Relaxed surfaces of Tm2PbTe (I41/amd)

Miller indices refer to the conventional cell with roughly a = 6.2 Å, c = 12.4 Å. A slab's termination, or an adsorbate's site, needn't be the most stable one. Unless it was free, the lattice is the bulk crystal's, which may come from another functional.

A (001) slab with N added as an adsorbate (1 N, 4 Pb, 4 Te and 8 Tm atoms), relaxed in RPBE with the first 8 atoms held:
17
Lattice="6.2319 0 0 0 6.2319 0 0 0 24.8106" pbc="T T F"
Pb 3.116 4.674 6.185
Te 0 1.558 6.341
Tm 3.116 1.558 6.672
Tm 0 4.674 6.652
Tm 3.116 4.674 9.388
Tm 0 1.558 9.561
Pb 3.116 1.558 9.687
Te 0 4.674 9.687
Te 3.089 4.661 12.63
Pb 6.097 1.601 12.679
Tm 2.981 1.54 12.775
Tm 6.191 4.685 12.799
Te 2.846 1.366 15.818
Tm 5.952 1.953 15.846
Tm 3.445 4.485 15.792
Pb 0.34 5.09 16.113
N 5.021 3.565 16.772

A (001) slab (4 Pb, 4 Te and 8 Tm atoms), relaxed in RPBE with the first 8 atoms held:
16
Lattice="6.2319 0 0 0 6.2319 0 0 0 24.8106" pbc="T T F"
Pb 3.116 4.674 6.185
Te 0 1.558 6.341
Tm 3.116 1.558 6.672
Tm 0 4.674 6.652
Tm 3.116 4.674 9.388
Tm 0 1.558 9.561
Pb 3.116 1.558 9.687
Te 0 4.674 9.687
Pb 6.229 1.566 12.625
Te 3.113 4.682 12.623
Tm 3.113 1.566 12.75
Tm 6.229 4.683 12.919
Tm 6.231 1.566 15.638
Tm 3.113 4.678 15.659
Te 3.113 1.564 15.974
Pb 6.229 4.682 16.122

A (001) slab (6 Pb, 6 Te and 12 Tm atoms), relaxed in r2SCAN+rVV10:
24
Lattice="6.1027 0 0 0 6.1027 0 0 0 30.7632" pbc="T T F"
Pb 3.051 4.577 7.512
Te 0 1.526 7.622
Tm 0 4.577 7.827
Tm 3.051 1.526 7.876
Tm 3.051 4.577 10.651
Tm 0 1.526 10.807
Pb 3.051 1.526 10.827
Te 0 4.577 10.816
Pb 0 1.526 13.821
Tm 3.051 1.526 13.817
Te 3.051 4.577 13.809
Tm 0 4.577 13.944
Tm 0 1.526 16.819
Pb 0 4.577 16.942
Tm 3.051 4.577 16.946
Te 3.051 1.526 16.954
Te 0 1.526 19.947
Pb 3.051 4.577 19.937
Tm 0 4.577 19.956
Tm 3.051 1.526 20.112
Tm 0 1.526 22.936
Tm 3.051 4.577 22.888
Te 0 4.577 23.141
Pb 3.051 1.526 23.252

A (100) slab (8 Pb, 8 Te and 16 Tm atoms), relaxed in r2SCAN+rVV10:
32
Lattice="6.1027 0 0 0 12.2749 0 0 0 24.454" pbc="T T F"
Pb 4.577 1.545 7.466
Te 1.526 4.635 7.498
Te 4.577 7.64 7.498
Pb 1.526 10.73 7.466
Tm 1.526 1.489 7.735
Tm 4.577 10.786 7.735
Tm 4.577 4.53 7.879
Tm 1.526 7.745 7.879
Tm 4.577 1.6 10.596
Tm 1.526 10.675 10.596
Te 1.526 1.534 10.733
Tm 1.526 4.651 10.652
Tm 4.577 7.624 10.652
Te 4.577 10.741 10.733
Pb 4.577 4.614 10.813
Pb 1.526 7.661 10.813
Pb 4.577 1.523 13.641
Pb 1.526 10.752 13.641
Te 1.526 4.604 13.721
Te 4.577 7.671 13.721
Tm 1.526 1.487 13.802
Tm 4.577 10.788 13.802
Tm 4.577 4.537 13.859
Tm 1.526 7.738 13.859
Tm 4.577 1.607 16.575
Tm 1.526 10.668 16.575
Tm 1.526 4.648 16.719
Tm 4.577 7.626 16.719
Te 1.526 1.503 16.956
Pb 4.577 4.593 16.988
Pb 1.526 7.682 16.988
Te 4.577 10.772 16.956

A (101) slab (6 Pb, 6 Te and 12 Tm atoms), relaxed in r2SCAN+rVV10:
24
Lattice="6.1027 0 0 -3.0513 6.8541 0 0 0 30.3276" pbc="T T F"
Te 4.577 0.125 7.502
Tm 1.526 0.16 7.95
Pb 1.526 2.863 8.925
Tm 4.577 2.694 9.135
Tm 1.526 5.505 10.252
Pb -1.526 5.448 10.403
Tm 1.526 1.362 11.685
Te 4.577 1.395 11.803
Te 1.526 4.172 13.068
Tm -1.526 4.197 13.186
Pb 1.526 0.068 14.451
Tm 4.577 0.072 14.539
Tm 1.526 2.769 15.789
Pb 4.577 2.773 15.876
Tm -1.526 5.498 17.142
Te 1.526 5.523 17.26
Te 1.526 1.446 18.524
Tm 4.577 1.479 18.643
Pb -1.526 4.247 19.925
Tm 1.526 4.19 20.075
Tm 1.526 0.148 21.192
Pb 1.526 6.832 21.403
Tm 4.577 2.681 22.378
Te 1.526 2.716 22.826

A (105) slab (10 Pb, 10 Te and 20 Tm atoms), relaxed in r2SCAN+rVV10:
40
Lattice="6.1027 0 0 -3.0513 16.4449 0 0 0 26.1186" pbc="T T F"
Te 1.526 2.784 7.538
Tm 4.577 2.624 7.918
Pb -1.526 9.574 7.976
Tm 1.526 9.53 8.391
Pb 1.526 16.274 8.628
Tm 1.526 0.074 8.944
Te 1.526 6.776 9.335
Tm 4.577 7.001 9.546
Te -1.526 13.673 9.881
Tm 1.526 13.702 10.161
Tm 1.526 4.005 10.426
Pb 4.577 4.071 10.456
Tm -1.526 10.777 10.813
Pb 1.526 10.821 11.06
Tm 4.577 1.118 11.485
Te 1.526 1.2 11.731
Tm 1.526 7.99 12.259
Te 4.577 8.056 12.342
Tm -1.526 14.79 12.819
Pb 1.526 14.849 12.878
Pb 1.526 5.096 13.24
Tm 4.577 5.156 13.299
Te -1.526 11.89 13.776
Tm 1.526 11.956 13.86
Te 4.577 2.301 14.388
Tm 1.526 2.383 14.634
Pb 1.526 9.125 15.059
Tm -1.526 9.169 15.306
Pb -1.526 15.875 15.663
Tm 1.526 15.941 15.692
Tm 1.526 6.243 15.957
Te 4.577 6.273 16.238
Tm -1.526 12.945 16.572
Te 1.526 13.17 16.784
Tm 4.577 3.427 17.175
Pb 1.526 3.672 17.491
Tm 1.526 10.416 17.728
Pb -1.526 10.371 18.143
Tm 1.526 0.877 18.2
Te 4.577 0.717 18.58
